Relaxed surfaces of Zr8N4Cd3Mg2Na2 (P-3m1)

Miller indices refer to the conventional cell with roughly a = 3.3 Å, c = 38.8 Å. A slab's termination, or an adsorbate's site, needn't be the most stable one. Unless it was free, the lattice is the bulk crystal's, which may come from another functional.

A (0001) slab (3 Cd, 2 Mg, 4 N, 2 Na and 8 Zr atoms), relaxed in r2SCAN with the first 14 atoms held:
19
Lattice="3.3039 0 0 -1.6519 2.8613 0 0 0 50.975" pbc="T T F"
Zr 0 1.908 12.5
Cd 1.652 0.954 14.992
Zr 0 1.908 17.485
N 0 0 18.681
Zr 1.652 0.954 19.952
Zr 0 1.908 22.683
N 0 0 23.954
Zr 1.652 0.954 25.15
Cd 0 1.908 27.643
Zr 1.652 0.954 30.135
N 0 0 31.34
Zr 0 1.908 32.567
Mg 1.652 0.954 35.135
Na 0 1.908 38.066
Mg 0 1.908 7.513
Zr 1.652 0.954 10.054
N 0 0 11.292
Cd 0 0 40.774
Na 1.652 0.954 43.474

A (10-11) slab (12 Cd, 8 Mg, 16 N, 8 Na and 32 Zr atoms), relaxed in r2SCAN with the first 38 atoms held:
76
Lattice="3.3039 0 0 1.6519 39.011 0 0 0 29.2911" pbc="T T F"
Mg 1.652 13.431 11.854
N 3.304 2.21 11.985
Zr 3.304 29.727 12.096
N 3.304 9.576 12.527
Na 1.652 21.748 12.466
Zr 3.304 34.699 12.462
Zr 1.652 0.872 12.843
Zr 1.652 27.232 12.869
Cd 1.652 5.819 13.207
Cd 3.304 18.981 13.219
Cd 1.652 32.143 13.23
Zr 1.652 10.729 13.568
Zr 1.652 37.09 13.594
N 3.304 28.386 13.91
Zr 3.304 3.262 13.975
Na 1.652 16.214 13.972
Zr 3.304 8.234 14.341
N 3.304 35.752 14.452
Mg 1.652 24.531 14.583
Mg 3.304 13.221 14.708
N 1.652 2 14.839
Zr 1.652 29.517 14.95
Na 3.304 21.538 15.32
Zr 1.652 34.489 15.316
N 1.652 9.366 15.381
Zr 3.304 0.662 15.697
Zr 3.304 27.022 15.723
Cd 3.304 5.609 16.061
Cd 1.652 18.771 16.072
Cd 3.304 31.933 16.084
Zr 3.304 10.52 16.422
Zr 3.304 36.88 16.448
Zr 1.652 3.052 16.829
Na 3.304 16.004 16.825
N 1.652 28.176 16.764
Zr 1.652 8.025 17.195
N 1.652 35.542 17.306
Mg 3.304 24.321 17.437
Cd 1.652 6.213 7.689
Zr 3.304 3.646 8.413
Zr 3.304 8.651 8.783
N 1.652 2.364 9.042
Mg 1.652 24.931 9.235
Na 3.304 21.682 9.319
N 1.652 9.832 9.592
Zr 3.304 1.136 10.036
Zr 3.304 27.441 10.204
Cd 3.304 6.022 10.455
Na 3.304 16.276 10.615
Zr 3.304 10.891 10.733
Cd 1.652 19.108 10.672
Zr 3.304 37.272 10.888
N 1.652 28.654 10.99
Zr 1.652 3.494 11.117
Zr 1.652 8.432 11.491
N 1.652 35.96 11.546
Mg 3.304 24.715 11.878
Mg 1.652 13.037 17.413
N 3.304 1.792 17.745
Zr 3.304 29.32 17.8
Zr 3.304 34.258 18.174
N 3.304 9.097 18.301
Zr 1.652 0.48 18.403
Cd 3.304 18.643 18.619
Zr 1.652 26.861 18.559
Na 1.652 21.476 18.676
Cd 1.652 31.73 18.836
Zr 1.652 10.311 19.087
Zr 1.652 36.616 19.255
N 3.304 27.92 19.699
Na 1.652 16.07 19.972
Mg 3.304 12.821 20.057
N 3.304 35.388 20.249
Zr 1.652 29.1 20.508
Zr 1.652 34.106 20.878
Cd 3.304 31.539 21.602

A (10-10) slab (12 Cd, 8 Mg, 16 N, 8 Na and 32 Zr atoms), relaxed in r2SCAN with the first 43 atoms held:
76
Lattice="3.3039 0 0 0 38.9059 0 0 0 30.2601" pbc="T T F"
N 0 2.637 12.269
N 0 10.023 12.269
Cd 0 19.453 12.269
N 0 28.883 12.269
N 0 36.269 12.269
Zr 1.652 1.365 13.223
Cd 1.652 6.325 13.223
Zr 1.652 11.249 13.223
Na 1.652 16.748 13.223
Mg 1.652 25.088 13.223
Zr 1.652 30.088 13.223
Zr 1.652 35.074 13.223
Zr 0 3.832 14.176
Zr 0 8.818 14.176
Mg 0 13.817 14.176
Na 0 22.157 14.176
Zr 0 27.657 14.176
Cd 0 32.581 14.176
Zr 0 37.541 14.176
N 1.652 2.637 15.13
N 1.652 10.023 15.13
Cd 1.652 19.453 15.13
N 1.652 28.883 15.13
N 1.652 36.269 15.13
Zr 0 1.365 16.084
Cd 0 6.325 16.084
Zr 0 11.249 16.084
Na 0 16.748 16.084
Mg 0 25.088 16.084
Zr 0 30.088 16.084
Zr 0 35.074 16.084
Zr 1.652 3.832 17.038
Zr 1.652 8.818 17.038
Mg 1.652 13.817 17.038
Na 1.652 22.157 17.038
Zr 1.652 27.657 17.038
Cd 1.652 32.581 17.038
Zr 1.652 37.541 17.038
N 0 2.637 17.991
N 0 10.023 17.991
Cd 0 19.453 17.991
N 0 28.883 17.991
N 0 36.269 17.991
Cd 1.652 6.316 7.704
Zr 0 3.801 8.601
Zr 0 8.829 8.606
N 1.652 2.566 9.325
N 1.652 10.072 9.326
Zr 0 1.417 10.406
Zr 0 11.206 10.382
Cd 0 6.326 10.462
Mg 0 25.168 10.552
Na 1.652 22.011 10.947
Zr 1.652 3.853 11.306
Zr 1.652 8.805 11.32
Mg 1.652 13.76 11.409
Zr 1.652 27.663 11.505
Zr 1.652 37.53 11.475
Zr 1.652 1.376 18.785
Zr 1.652 11.245 18.756
Mg 1.652 25.11 18.857
Zr 1.652 30.1 18.943
Zr 1.652 35.053 18.954
Na 1.652 16.658 19.119
Cd 0 32.579 19.803
Mg 0 13.701 19.879
Zr 0 27.696 19.872
Zr 0 37.487 19.854
Na 0 22.439 20.422
Cd 1.652 19.62 20.507
N 1.652 28.834 20.934
N 1.652 36.336 20.936
Zr 0 30.071 21.655
Zr 0 35.102 21.66
Na 0 17.327 22.125
Cd 1.652 32.589 22.559

A (10-12) slab (12 Cd, 8 Mg, 16 N, 8 Na and 32 Zr atoms), relaxed in r2SCAN with the first 32 atoms held:
76
Lattice="3.3039 0 0 0 39.3245 0 0 0 28.3571" pbc="T T F"
Na 0 16.015 11.848
Cd 0 31.956 12.264
Zr 1.652 0.379 12.44
Mg 1.652 12.976 12.365
N 1.652 28.159 12.67
N 0 9.083 12.756
Zr 0 36.863 12.986
Mg 0 24.266 13.061
Cd 1.652 5.286 13.162
Na 1.652 21.228 13.578
Zr 0 2.681 13.742
N 1.652 35.467 13.745
Zr 0 29.213 13.789
Zr 1.652 10.158 13.878
Cd 0 18.413 14.128
Zr 1.652 26.668 14.379
N 1.652 1.359 14.512
Zr 0 7.614 14.468
Zr 0 34.145 14.514
Na 1.652 15.599 14.678
Cd 1.652 31.54 15.095
Mg 0 12.56 15.195
Zr 0 39.287 15.271
N 0 27.743 15.501
N 1.652 8.667 15.587
Zr 1.652 36.447 15.817
Mg 1.652 23.85 15.892
Cd 0 4.87 15.992
Na 0 20.811 16.409
Zr 1.652 2.265 16.573
Zr 1.652 28.796 16.62
N 0 35.05 16.575
Cd 1.652 6.075 7.683
Zr 0 3.464 8.23
N 1.652 2.14 8.762
Zr 0 8.428 8.953
Zr 1.652 27.5 8.98
Zr 0 0.847 9.673
N 1.652 9.549 9.844
N 0 28.642 9.796
Zr 1.652 37.245 10.301
Cd 0 5.687 10.432
Na 0 21.43 10.367
Mg 1.652 24.623 10.368
Zr 1.652 3.119 10.914
N 0 35.896 10.869
Zr 1.652 29.615 10.993
Zr 0 10.52 11.059
Zr 0 27.047 11.533
Zr 1.652 8.018 11.638
Cd 1.652 18.845 11.606
N 0 1.772 11.708
Zr 1.652 34.581 11.71
Zr 0 9.774 16.704
Cd 1.652 17.967 16.769
Zr 0 26.28 17.222
Zr 1.652 7.233 17.272
Zr 1.652 33.704 17.349
N 0 0.941 17.395
Na 0 15.07 17.647
Cd 0 31.13 17.824
Mg 1.652 12.174 17.868
Zr 1.652 38.909 17.956
N 1.652 27.327 18.407
N 0 8.22 18.467
Mg 0 23.282 18.528
Zr 0 35.981 18.596
Zr 1.652 9.369 19.345
Cd 0 17.723 19.302
Zr 0 28.403 19.319
N 1.652 34.69 19.497
Na 1.652 20.469 19.755
Zr 0 33.362 20.036
Mg 0 11.836 20.488
Cd 1.652 30.763 20.56
Na 1.652 15.158 20.735

A (01-16) slab (12 Cd, 8 Mg, 16 N, 8 Na and 32 Zr atoms), relaxed in r2SCAN:
76
Lattice="3.3039 0 0 0 42.5252 0 0 0 27.6926" pbc="T T F"
Zr 0 4.692 7.748
Zr 1.652 10.169 8.35
Cd 0 7.622 8.352
N 0 11.605 8.515
N 1.652 3.812 8.763
Mg 0 15.819 8.914
Zr 1.652 13.061 9.034
Na 0 19.217 9.046
Zr 0 42.26 9.753
Zr 0 2.95 10.164
Zr 1.652 5.628 10.207
Na 0 25.551 10.164
Cd 0 22.333 10.296
Zr 0 11.234 10.845
N 1.652 41.398 10.829
Mg 0 29.17 11.02
Zr 1.652 31.903 10.993
Cd 1.652 8.6 11.079
N 1.652 12.741 11.224
N 0 33.333 11.174
Mg 1.652 16.985 11.435
N 0 4.799 11.53
Zr 0 14.257 11.614
Zr 1.652 34.787 11.683
Cd 0 37.468 11.668
Na 1.652 20.227 11.982
Zr 1.652 0.798 12.166
Zr 0 40.607 12.167
Cd 1.652 23.581 12.577
Zr 1.652 3.966 12.851
Zr 0 6.625 12.871
Na 1.652 26.779 13
Zr 1.652 12.365 13.411
Zr 0 32.911 13.487
N 0 42.442 13.519
Cd 0 9.66 13.615
Mg 1.652 30.215 13.637
N 0 13.864 13.824
N 1.652 34.436 13.869
Mg 0 18.086 14.056
Cd 1.652 38.641 14.078
N 1.652 5.859 14.174
Zr 1.652 15.39 14.206
Zr 0 35.936 14.282
Na 0 21.522 14.693
Zr 0 1.809 14.842
Zr 1.652 41.676 14.821
Cd 0 24.72 15.116
Zr 0 4.978 15.527
Zr 1.652 7.693 15.526
Na 0 28.074 15.711
Cd 1.652 10.833 16.025
Zr 0 13.514 16.009
Zr 1.652 34.044 16.078
N 1.652 0.977 16.163
Mg 0 31.316 16.258
N 1.652 14.968 16.519
N 0 35.56 16.468
Cd 0 39.701 16.613
Zr 0 16.398 16.7
Mg 1.652 19.131 16.672
Zr 1.652 37.066 16.848
N 0 6.903 16.864
Cd 1.652 25.968 17.396
Zr 0 0.148 17.486
Zr 1.652 2.825 17.529
Na 1.652 22.75 17.529
Zr 1.652 6.041 17.94
Na 1.652 29.084 18.646
Zr 0 35.24 18.659
Mg 1.652 32.482 18.779
N 0 1.964 18.929
N 1.652 36.696 19.177
Zr 0 38.131 19.343
Cd 1.652 40.679 19.34
Zr 1.652 1.083 19.945

A (0001) slab (3 Cd, 2 Mg, 4 N, 2 Na and 8 Zr atoms), relaxed in r2SCAN with the first 15 atoms held:
19
Lattice="3.3039 0 0 -1.6519 2.8613 0 0 0 51.2014" pbc="T T F"
Mg 0 1.908 13.135
Zr 1.652 0.954 15.704
N 0 0 16.93
Zr 0 1.908 18.135
Cd 1.652 0.954 20.628
Zr 0 1.908 23.121
N 0 0 24.316
Zr 1.652 0.954 25.588
Zr 0 1.908 28.318
N 0 0 29.59
Zr 1.652 0.954 30.785
Cd 0 1.908 33.278
Zr 1.652 0.954 35.771
N 0 0 36.976
Zr 0 1.908 38.202
Cd 0 0 7.516
Na 1.652 0.954 10.207
Mg 1.652 0.954 40.772
Na 0 1.908 43.688

A (01-14) slab (12 Cd, 8 Mg, 16 N, 8 Na and 32 Zr atoms), relaxed in r2SCAN with the first 46 atoms held:
76
Lattice="3.3039 0 0 0 40.5544 0 0 0 30.465" pbc="T T F"
Mg 0 15.409 11.79
Zr 1.652 5.022 11.863
N 1.652 38.832 11.859
Na 1.652 24.218 12.182
Na 0 18.759 12.793
Cd 1.652 7.952 12.99
N 0 4.144 13.116
Zr 0 37.955 13.112
Zr 0 10.613 13.201
Mg 1.652 27.568 13.185
Zr 1.652 0.036 13.33
Zr 0 30.301 13.375
N 1.652 12.038 13.776
Cd 0 21.892 13.86
N 1.652 31.747 13.944
Zr 0 13.484 14.345
Zr 1.652 3.194 14.39
Mg 1.652 16.217 14.535
Zr 0 33.172 14.519
Zr 0 5.83 14.608
N 0 39.64 14.604
Cd 1.652 35.832 14.73
Na 0 25.025 14.927
Na 1.652 19.567 15.538
Cd 0 8.76 15.735
N 1.652 4.952 15.861
Zr 1.652 11.42 15.946
Mg 0 28.375 15.93
Zr 1.652 38.762 15.857
Zr 0 0.843 16.075
Zr 1.652 31.108 16.12
N 0 12.845 16.521
Cd 1.652 22.7 16.605
N 0 32.554 16.689
Zr 0 4.002 17.135
Zr 1.652 14.291 17.09
Mg 0 17.024 17.28
Zr 1.652 33.979 17.264
N 1.652 40.447 17.349
Zr 1.652 6.637 17.353
Cd 0 36.64 17.475
Na 1.652 25.833 17.672
Na 0 20.374 18.283
N 0 5.759 18.606
Zr 0 39.569 18.601
Mg 1.652 29.183 18.674
Cd 1.652 6.421 7.664
Zr 0 9.067 7.863
N 1.652 10.464 8.202
Zr 0 11.848 8.906
Mg 1.652 14.595 9.136
Zr 0 4.268 9.234
Na 1.652 17.948 9.772
N 1.652 3.383 10.3
Cd 0 7.175 10.342
Zr 1.652 9.811 10.468
Zr 0 39.802 10.846
N 0 11.251 11.051
Cd 1.652 21.026 11.385
Zr 0 2.392 11.618
Zr 1.652 12.697 11.624
Zr 1.652 1.645 18.847
Zr 0 31.895 18.841
Cd 0 23.566 19.08
N 1.652 33.341 19.414
Zr 1.652 4.79 19.619
Zr 0 34.781 19.997
Cd 1.652 37.417 20.123
N 0 0.654 20.165
Na 0 26.644 20.693
Zr 1.652 40.324 21.231
Mg 0 29.996 21.329
Zr 1.652 32.744 21.559
N 0 34.128 22.263
Zr 1.652 35.524 22.602
Cd 0 38.171 22.801

A (01-11) slab (12 Cd, 8 Mg, 16 N, 8 Na and 32 Zr atoms), relaxed in r2SCAN with the first 50 atoms held:
76
Lattice="3.3039 0 0 -1.6519 39.011 0 0 0 31.1468" pbc="T T F"
Mg 1.652 25.511 11.831
Zr 0 37.999 11.869
N 0 10.415 11.985
Na 1.652 17.193 12.443
N 0 3.049 12.526
Zr 0 28.142 12.594
Zr 1.652 11.709 12.846
N 1.652 36.801 12.913
Na 0 22.657 12.997
Cd 1.652 6.798 13.207
N 1.652 29.435 13.455
Zr 1.652 1.851 13.571
Mg 0 14.34 13.609
Zr 0 9.354 13.975
Zr 0 35.679 13.952
Cd 1.652 20.03 14.147
Zr 0 4.382 14.341
Zr 0 30.707 14.318
Mg 0 25.72 14.684
Zr 1.652 38.209 14.722
N 1.652 10.625 14.838
Cd 1.652 33.262 15.086
Na 0 17.403 15.296
N 1.652 3.259 15.38
Zr 1.652 28.352 15.447
Zr 0 11.919 15.7
N 0 37.011 15.767
Na 1.652 22.867 15.851
Cd 0 7.008 16.061
N 0 29.645 16.309
Zr 0 2.061 16.424
Mg 1.652 14.55 16.462
Zr 1.652 9.564 16.829
Zr 1.652 35.889 16.806
Cd 0 20.24 17
Zr 1.652 4.591 17.195
Zr 1.652 30.916 17.171
Mg 1.652 25.93 17.538
Zr 0 38.419 17.576
N 0 10.835 17.692
Cd 0 33.472 17.94
Na 1.652 17.613 18.15
N 0 3.469 18.234
Zr 0 28.561 18.301
Zr 1.652 12.128 18.553
N 1.652 37.221 18.62
Na 0 23.077 18.704
N 1.652 29.855 19.162
Zr 1.652 2.271 19.278
Mg 0 14.76 19.316
Cd 1.652 6.394 7.702
Zr 0 8.964 8.419
Zr 0 3.953 8.786
N 1.652 10.259 9.045
N 1.652 2.778 9.597
Zr 0 11.463 10.017
Na 1.652 22.26 9.957
Cd 0 6.598 10.453
Zr 0 1.696 10.753
Mg 1.652 14.085 10.851
Zr 1.652 9.133 11.12
Zr 1.652 4.195 11.482
Cd 0 19.905 11.559
Cd 1.652 20.365 19.588
Zr 0 36.075 19.665
Zr 0 31.137 20.026
Mg 0 26.185 20.295
Zr 1.652 38.574 20.393
Cd 1.652 33.672 20.694
Zr 1.652 28.807 21.13
Na 0 18.01 21.189
N 0 37.492 21.55
N 0 30.011 22.102
Zr 1.652 36.317 22.361
Zr 1.652 31.306 22.728
Cd 0 33.876 23.445

A (01-12) slab (12 Cd, 8 Mg, 16 N, 8 Na and 32 Zr atoms), relaxed in r2SCAN with the first 38 atoms held:
76
Lattice="3.3039 0 0 0 39.3245 0 0 0 29.1077" pbc="T T F"
Na 0 23.032 11.801
N 1.652 29.825 11.766
Zr 0 36.088 11.809
Zr 1.652 12.101 12.445
Zr 1.652 38.668 12.394
Zr 0 31.156 12.534
N 0 3.441 12.755
Mg 0 14.781 13.015
Cd 1.652 20.495 13.138
Cd 1.652 33.761 13.115
Cd 1.652 7.229 13.162
Mg 0 26.209 13.262
N 0 37.549 13.522
Zr 0 9.834 13.742
Zr 1.652 28.889 13.832
Zr 1.652 2.322 13.883
Zr 0 4.902 14.468
N 1.652 11.165 14.511
Na 0 17.958 14.476
Na 1.652 23.448 14.632
N 0 30.241 14.597
Zr 1.652 36.505 14.64
Zr 0 39.084 15.224
Zr 0 12.518 15.276
Zr 1.652 31.572 15.365
N 1.652 3.858 15.586
Mg 1.652 15.197 15.846
Cd 0 34.177 15.946
Cd 0 7.646 15.992
Cd 0 20.911 15.969
Mg 1.652 26.626 16.093
N 1.652 37.965 16.353
Zr 1.652 10.251 16.573
Zr 0 2.739 16.714
Zr 0 29.305 16.663
Zr 1.652 5.318 17.299
N 0 11.582 17.342
Na 1.652 18.374 17.306
Cd 1.652 6.433 7.638
Zr 0 9.018 8.222
N 1.652 10.347 8.757
Na 1.652 22.429 8.801
Zr 0 4.114 8.943
Zr 0 11.621 9.644
Zr 0 38.209 9.808
N 1.652 3.095 9.886
Mg 1.652 14.284 10.258
Cd 0 6.829 10.417
Mg 1.652 25.878 10.464
Cd 0 20.2 10.563
N 1.652 37.081 10.624
Zr 1.652 9.403 10.921
Zr 0 1.929 11.04
Na 1.652 17.471 11.146
Zr 0 28.504 11.184
Zr 1.652 4.522 11.663
N 0 10.741 11.692
N 1.652 30.666 17.415
Zr 0 36.884 17.445
Zr 1.652 12.903 17.923
Na 0 23.935 17.961
Zr 1.652 0.153 18.068
Zr 0 32.004 18.187
N 0 4.325 18.484
Cd 1.652 21.207 18.545
Mg 0 15.528 18.644
Cd 1.652 34.577 18.691
Mg 0 27.122 18.849
N 0 38.311 19.222
Zr 1.652 3.197 19.3
Zr 1.652 29.785 19.463
Zr 1.652 37.292 20.164
Na 0 18.977 20.307
N 0 31.059 20.351
Zr 1.652 32.388 20.886
Cd 0 34.974 21.47

A (01-18) slab (15 Cd, 10 Mg, 20 N, 10 Na and 40 Zr atoms), relaxed in r2SCAN:
95
Lattice="3.3039 0 0 0 45.1401 0 0 0 27.1226" pbc="T T F"
N 0 31.543 7.641
Na 1.652 9.026 8.098
Mg 1.652 5.578 8.363
N 1.652 1.319 8.506
Na 1.652 15.506 8.548
Zr 0 33.413 8.473
Zr 1.652 39.376 8.476
Zr 0 45.021 8.507
Cd 1.652 27.627 8.618
Zr 1.652 30.775 8.597
Zr 0 21.996 8.682
N 1.652 23.437 8.669
Cd 1.652 42.437 8.733
Zr 0 2.843 8.833
Zr 0 36.757 8.877
Cd 1.652 12.326 9.02
Mg 1.652 19.294 9.014
Zr 0 24.949 8.985
N 1.652 32.74 9.811
N 0 38.773 9.836
Mg 0 7.07 10.722
Na 0 10.387 10.842
Zr 1.652 1.286 10.861
Cd 0 29.089 10.871
Zr 1.652 34.857 10.862
Zr 0 40.761 10.859
Zr 1.652 23.326 11.016
N 0 2.827 11.055
Zr 1.652 4.373 11.245
Cd 0 13.914 11.159
Na 0 17.116 11.203
N 0 24.894 11.197
Zr 0 32.19 11.27
Zr 1.652 38.16 11.254
Cd 0 43.82 11.329
Zr 1.652 26.426 11.403
Mg 0 20.634 11.525
N 0 34.159 12.323
N 1.652 40.198 12.308
Mg 1.652 8.497 13.162
Zr 0 2.748 13.298
Na 1.652 12.034 13.309
Cd 1.652 30.493 13.324
Zr 0 24.805 13.448
Zr 0 36.223 13.363
Zr 1.652 42.164 13.376
N 1.652 4.276 13.491
Cd 1.652 15.315 13.561
N 1.652 26.355 13.631
Zr 0 5.826 13.675
Zr 1.652 33.606 13.747
Cd 1.652 0.138 13.799
Na 1.652 18.597 13.814
Zr 0 27.883 13.824
Zr 0 39.547 13.759
Mg 1.652 22.134 13.961
N 1.652 35.573 14.815
N 0 41.612 14.8
Mg 0 9.997 15.598
Zr 1.652 4.205 15.72
Cd 0 31.951 15.794
N 0 5.737 15.926
Na 0 13.515 15.92
Zr 1.652 26.258 15.877
Zr 1.652 37.611 15.869
Zr 0 43.581 15.853
Cd 0 16.717 15.964
Zr 1.652 7.305 16.107
N 0 27.804 16.068
Cd 0 1.542 16.252
Na 0 20.244 16.281
Zr 1.652 29.345 16.262
Zr 0 35.01 16.263
Zr 1.652 40.914 16.26
Mg 0 23.561 16.401
N 0 36.998 17.286
N 1.652 43.031 17.312
Zr 0 5.682 18.137
Mg 1.652 11.337 18.109
Cd 1.652 18.304 18.103
Zr 0 39.014 18.245
Zr 0 27.788 18.29
Zr 0 8.635 18.44
Cd 1.652 33.333 18.389
Cd 1.652 3.004 18.504
N 1.652 7.193 18.454
Zr 1.652 44.996 18.525
Na 1.652 15.125 18.575
N 1.652 29.312 18.616
Zr 0 30.75 18.616
Zr 1.652 36.395 18.646
Zr 0 42.358 18.649
Mg 1.652 25.052 18.759
Na 1.652 21.605 19.024
N 0 44.228 19.482
